Relaxed crystal structures

Ag2FeSnS4 (I-42m), relaxed in PBE:
{"group": "I-42m", "cell": {"a": 5.579, "c": 11.905}, "sites": [["Ag", "4d", 0, 0.5, 0.25], ["Fe", "2a", 0, 0, 0], ["Sn", "2b", 0, 0, 0.5], ["S", "8i", 0.2341, 0.2341, 0.1146]]}

AgSeS2 (P2/c), relaxed in PBE:
{"group": "P2/c", "cell": {"a": 6.621, "b": 8.345, "c": 7.975, "beta": 84.92}, "sites": [["Ag", "2e", 0, 0.2385, 0.25], ["Ag", "2f", 0.5, 0.2226, 0.25], ["Se", "4g", 0.7767, 0.8072, 0.3237], ["S", "4g", 0.7668, 0.6454, 0.5437], ["S", "4g", 0.7492, 0.0492, 0.4172]]}

AgSeS2 (C2), relaxed in PBE:
{"group": "C2", "cell": {"a": 8.154, "b": 4.085, "c": 12.036, "beta": 102.76}, "sites": [["Ag", "4c", 0.8648, 0, 0.4028], ["Se", "4c", 1.0445, 0.6492, 0.197], ["S", "4c", 0.9228, -0.0076, 0.0594], ["S", "4c", 0.1556, -0.0357, 0.3587]]}

AgSeS2 (C2), no spin, relaxed in PBE:
{"group": "C2", "cell": {"a": 8.362, "b": 4.373, "c": 11.957, "beta": 105.73}, "sites": [["Ag", "4c", 0.8605, 0, 0.4014], ["S", "4c", 1.0196, 0.7157, 0.1851], ["S", "4c", 0.9202, 0.0148, 0.0569], ["Se", "4c", 0.1591, -0.0258, 0.3575]]}

Ag2Se7S8 (C2), relaxed in PBE:
{"group": "C2", "cell": {"a": 7.957, "b": 4.396, "c": 26.142, "beta": 95.88}, "sites": [["Ag", "4c", 0.8806, 0.338, 0.4556], ["Se", "2a", 0, 0.0987, 0], ["Se", "4c", 0.9375, 0.432, 0.1223], ["Se", "4c", 0.1947, 0.4281, 0.245], ["Se", "4c", 0.1085, 1.0586, 0.3637], ["S", "4c", 0.1157, 0.4174, 0.0611], ["S", "4c", 0.0669, 0.1281, 0.1834], ["S", "4c", 1.0099, 0.3983, 0.3051], ["S", "4c", 0.1978, 0.3154, 0.4391]]}
